Relaxed point defects in CdCaS2 (R-3m)

Each is one defect in a periodic cell, named by the atoms that it adds and removes. Nearby atoms may have rearranged, and its site needn't be the most stable one. Unless it was free, the lattice is the bulk crystal's, which may come from another functional.

P in place of one S atom (Ca12Cd12PS23, charge +1, atomic moments summing to 1.1 μB), relaxed in r2SCAN+rVV10:
48
Lattice="-7.9059 2.2823 -6.3215 -1.9765 -7.9879 -6.3215 -9.8824 1.1411 6.3215" pbc="T T T"
Ca -9.91 -3.341 -9.515
S -11.874 -2.244 -7.851
S -5.948 -5.714 -7.835
S -7.923 -2.291 -7.835
P -9.891 -5.71 -7.65
Cd -15.831 -4.565 -6.33
Cd -11.918 -4.489 -6.341
Cd -7.812 -4.505 -6.254
Cd -9.888 -1.126 -6.332
S -7.891 -6.834 -4.823
S -3.938 -6.848 -4.788
S -17.811 -3.435 -4.763
S -13.846 -3.417 -4.821
S -9.865 -3.411 -4.819
S -5.906 -3.408 -4.81
S -11.879 -0.009 -4.834
S -7.901 0.016 -4.789
Ca -13.819 -5.699 -3.184
Ca -9.88 -5.702 -3.164
Ca -5.926 -5.695 -3.159
Ca -15.818 -2.285 -3.165
Ca -11.875 -2.29 -3.172
Ca -7.896 -2.282 -3.158
Ca -3.926 -2.265 -3.176
Ca -13.852 1.133 -3.172
Ca -9.961 1.096 -3.236
Ca -5.874 1.077 -3.194
S -11.869 -4.566 -1.517
S -7.927 -4.576 -1.511
S -5.904 -1.173 -1.529
S -13.851 -1.149 -1.527
S -9.895 -1.142 -1.54
S -1.961 -1.131 -1.529
S -15.819 2.277 -1.518
S -11.866 2.274 -1.541
Cd -13.817 -3.42 -0.011
Cd -9.893 -3.438 -0.008
Cd -5.945 -3.431 -0.025
Cd -7.873 -0.09 -0.021
Cd -15.801 0.017 -0.01
Cd -11.852 0.005 -0.041
Cd -3.945 -0.008 -0.011
Cd -0.002 0.001 0
S -11.845 -2.253 1.49
S -7.907 -2.293 1.501
S -13.805 1.141 1.489
S -9.846 1.163 1.456
Ca -9.869 -1.128 3.138

P in place of one S atom (Ca12Cd12PS23, charge +3), relaxed in r2SCAN+rVV10:
48
Lattice="-7.9059 2.2823 -6.3215 -1.9765 -7.9879 -6.3215 -9.8824 1.1411 6.3215" pbc="T T T"
Ca -9.922 -3.373 -9.528
S -11.861 -2.085 -8.002
S -5.969 -5.735 -7.817
S -7.979 -2.371 -7.802
P -11.684 -5.867 -7.03
Cd -9.784 -1.009 -6.386
Cd -19.705 -4.567 -6.346
Cd -3.934 -4.638 -6.327
Cd -15.823 -4.51 -6.283
Cd -7.714 -4.481 -6.162
Cd -11.773 -3.634 -6.069
S -7.936 -6.841 -4.888
S -11.874 -0.08 -4.905
S -3.924 -6.921 -4.761
S -17.82 -3.436 -4.765
S -5.817 -3.388 -4.796
S -7.807 0.007 -4.823
S -13.88 -3.363 -4.749
S -9.713 -3.358 -4.716
Ca -9.907 0.936 -3.349
Ca -5.79 1.101 -3.282
Ca -13.81 -5.652 -3.182
Ca -9.841 -5.696 -3.173
Ca -5.894 -5.698 -3.201
Ca -3.877 -2.162 -3.223
Ca -13.817 1.08 -3.223
Ca -15.856 -2.32 -3.11
Ca -11.841 -2.294 -3.075
Ca -7.802 -2.266 -3.117
S -1.889 -1.08 -1.576
S -15.749 2.263 -1.578
S -11.843 -4.599 -1.522
S -7.856 -4.614 -1.514
S -13.872 -1.176 -1.538
S -9.842 -1.206 -1.503
S -5.897 -1.046 -1.543
S -11.704 2.165 -1.5
Cd -5.976 -3.365 -0.074
Cd -9.873 -3.49 -0.031
Cd -11.953 -0.259 -0.039
Cd -15.772 0.007 -0.039
Cd -3.902 -0.003 -0.011
Cd -7.82 -0.273 0.053
S -9.853 1.152 1.229
S -13.729 1.188 1.415
S -7.903 -2.365 1.55
S -11.812 -2.323 1.517
Ca -9.847 -1.221 3.181

P in place of one S atom (Ca12Cd12PS23, atomic moments summing to 0.5 μB), relaxed in r2SCAN+rVV10:
48
Lattice="-7.9059 2.2823 -6.3215 -1.9765 -7.9879 -6.3215 -9.8824 1.1411 6.3215" pbc="T T T"
Ca -9.884 -3.361 -9.451
S -5.874 -5.721 -7.836
S -11.883 -2.242 -7.843
S -7.892 -2.226 -7.837
P -9.884 -5.707 -7.694
Cd -7.886 -4.552 -6.375
Cd -11.89 -4.534 -6.378
Cd -15.838 -4.562 -6.319
Cd -3.944 -4.568 -6.314
Cd -9.88 -1.127 -6.308
Cd -5.93 -1.131 -6.314
Cd -7.915 2.277 -6.309
S -7.894 -6.853 -4.809
S -3.928 -6.852 -4.758
S -17.805 -3.432 -4.752
S -13.841 -3.424 -4.822
S -9.883 -3.406 -4.808
S -5.938 -3.427 -4.82
S -11.865 -0.002 -4.803
S -7.9 0.027 -4.758
Ca -13.817 -5.708 -3.175
Ca -9.876 -5.701 -3.177
Ca -5.938 -5.703 -3.16
Ca -15.813 -2.282 -3.155
Ca -11.876 -2.299 -3.168
Ca -7.908 -2.289 -3.16
Ca -3.948 -2.279 -3.183
Ca -13.859 1.136 -3.168
Ca -9.936 1.111 -3.131
Ca -5.876 1.11 -3.129
S -11.858 -4.581 -1.508
S -7.923 -4.574 -1.508
S -9.92 -1.186 -1.523
S -5.906 -1.182 -1.521
S -13.845 -1.147 -1.518
S -1.976 -1.141 -1.516
S -15.826 2.291 -1.509
S -11.918 2.273 -1.522
Cd -7.897 -0.043 -0.056
Cd -9.894 -3.446 0.003
Cd -5.935 -3.426 0
Cd -11.852 0.005 -0.018
Cd -3.941 -0.004 0.014
S -11.855 -2.271 1.51
S -7.91 -2.284 1.5
S -13.825 1.14 1.508
S -9.872 1.149 1.496
Ca -9.875 -1.123 3.146

P in place of one S atom (Ca12Cd12PS23, charge +2, atomic moments summing to 0.5 μB), relaxed in r2SCAN+rVV10:
48
Lattice="-7.9059 2.2823 -6.3215 -1.9765 -7.9879 -6.3215 -9.8824 1.1411 6.3215" pbc="T T T"
Ca -9.983 -3.393 -9.519
S -11.906 -2.181 -7.889
S -5.988 -5.699 -7.841
S -7.988 -2.411 -7.811
P -11.315 -5.635 -7.73
Cd -9.877 -1.157 -6.422
Cd -15.896 -4.501 -6.22
Cd -7.715 -4.47 -6.156
Cd -11.807 -4.103 -5.887
S -3.968 -6.864 -4.875
S -7.944 -6.807 -4.885
S -11.969 -0.111 -4.939
S -7.778 -0.055 -4.892
S -5.831 -3.385 -4.763
S -17.851 -3.415 -4.748
S -13.901 -3.408 -4.747
S -9.749 -3.348 -4.7
Ca -9.923 0.899 -3.633
Ca -5.856 1.11 -3.253
Ca -5.896 -5.704 -3.19
Ca -13.809 1.11 -3.244
Ca -13.808 -5.709 -3.127
Ca -9.868 -5.724 -3.148
Ca -15.848 -2.278 -3.109
Ca -11.859 -2.266 -3.081
Ca -7.827 -2.274 -3.087
Ca -3.917 -2.204 -3.145
S -11.466 2.143 -1.658
S -11.836 -4.567 -1.513
S -7.881 -4.634 -1.498
S -13.822 -1.115 -1.503
S -9.855 -1.142 -1.535
S -1.943 -1.138 -1.488
S -5.976 -1.02 -1.503
S -15.694 2.261 -1.525
Cd -6.01 -3.401 -0.081
Cd -11.812 -6.847 -0.038
Cd -13.802 -3.428 -0.018
Cd -9.898 -3.417 -0.011
Cd -15.736 -0.012 -0.03
Cd -3.971 0.019 -0.045
Cd -11.795 -0.073 0.069
Cd -7.993 -0.103 0.106
S -11.842 -2.289 1.54
S -7.919 -2.331 1.538
S -13.748 1.189 1.463
S -9.863 1.08 1.595
Ca -9.856 -1.184 3.224

P in place of one S atom (Ca24Cd24PS47, charge -1), relaxed in r2SCAN+rVV10:
96
Lattice="11.8589 6.8468 0 11.8589 -6.8468 0 -3.953 4.5645 -12.6429" pbc="T T T"
Cd 7.91 -2.277 -12.622
Cd 9.881 1.136 -12.637
Cd 13.844 1.146 -12.641
Cd -0.001 4.567 -12.637
Cd 7.906 4.564 -12.64
Cd 15.819 4.57 -12.637
Cd 5.931 7.996 -12.637
Cd 9.882 7.993 -12.637
S 5.927 -1.135 -11.128
S 9.896 -1.137 -11.124
S 0.003 2.283 -11.127
S 3.958 2.281 -11.131
S 7.909 2.284 -11.128
S 11.86 2.282 -11.133
S 15.815 2.29 -11.123
S 1.977 5.709 -11.13
S 5.933 5.713 -11.129
S 9.879 5.71 -11.125
S 13.841 5.708 -11.13
S 7.908 9.124 -11.131
Ca 3.959 0.002 -9.468
Ca 11.857 0 -9.466
Ca 1.989 3.419 -9.486
Ca 5.932 3.436 -9.486
Ca 9.883 3.436 -9.484
Ca 13.828 3.421 -9.483
Ca 3.945 6.847 -9.484
Ca 11.87 6.846 -9.484
Ca 7.906 6.855 -9.465
Ca 7.908 -0.005 -9.449
Ca -1.981 3.429 -9.449
Ca 17.796 3.431 -9.448
P 7.908 -2.279 -7.773
S 11.912 -2.291 -7.847
S 1.977 1.145 -7.836
S 13.836 1.146 -7.836
S 17.754 1.109 -7.845
S 5.916 1.193 -7.846
S 9.899 1.193 -7.846
S 3.955 4.568 -7.84
S 7.906 4.567 -7.837
S 11.859 4.568 -7.84
S 15.762 4.558 -7.846
S 9.918 7.955 -7.846
Cd 6.008 -1.183 -6.386
Cd 9.808 -1.183 -6.387
Cd 19.767 2.375 -6.386
Cd 13.832 -1.14 -6.323
Cd -0.012 2.294 -6.314
Cd 3.96 2.281 -6.323
Cd 7.908 2.268 -6.315
Cd 11.856 2.281 -6.322
Cd 15.828 2.295 -6.315
Cd 5.932 5.714 -6.323
Cd 9.883 5.714 -6.323
Cd 13.842 5.708 -6.322
S 3.984 -0.013 -4.826
S 11.834 -0.015 -4.826
S 15.802 -0.004 -4.8
S 1.992 3.419 -4.801
S 5.934 3.44 -4.801
S 9.885 3.44 -4.801
S 13.826 3.419 -4.801
S 11.874 6.842 -4.8
S 7.909 6.881 -4.826
S 9.93 -3.446 -4.74
S 7.91 0.052 -4.74
S 17.746 3.402 -4.74
Ca 7.907 -2.279 -3.185
Ca 11.868 -2.283 -3.157
Ca 15.815 -2.28 -3.161
Ca 1.992 1.137 -3.176
Ca 9.886 1.15 -3.158
Ca 13.823 1.136 -3.175
Ca 17.785 1.142 -3.159
Ca 21.748 1.141 -3.157
Ca 5.931 1.151 -3.159
Ca 7.909 4.582 -3.175
Ca 11.861 4.567 -3.159
Ca 15.807 4.566 -3.157
S 11.875 -4.572 -1.509
S 5.93 -1.135 -1.51
S 9.883 -1.139 -1.51
S 13.84 -1.137 -1.515
S 17.791 -1.138 -1.515
S 3.954 2.287 -1.517
S 7.909 2.301 -1.509
S 11.862 2.284 -1.517
S 15.797 2.278 -1.51
S 19.764 2.287 -1.512
S 9.885 5.709 -1.514
S 13.833 5.713 -1.514
Cd 5.928 -3.42 -0.005
Cd 9.888 -3.426 -0.002
Cd 7.908 0.004 -0.006
Cd 15.811 0.006 0.001
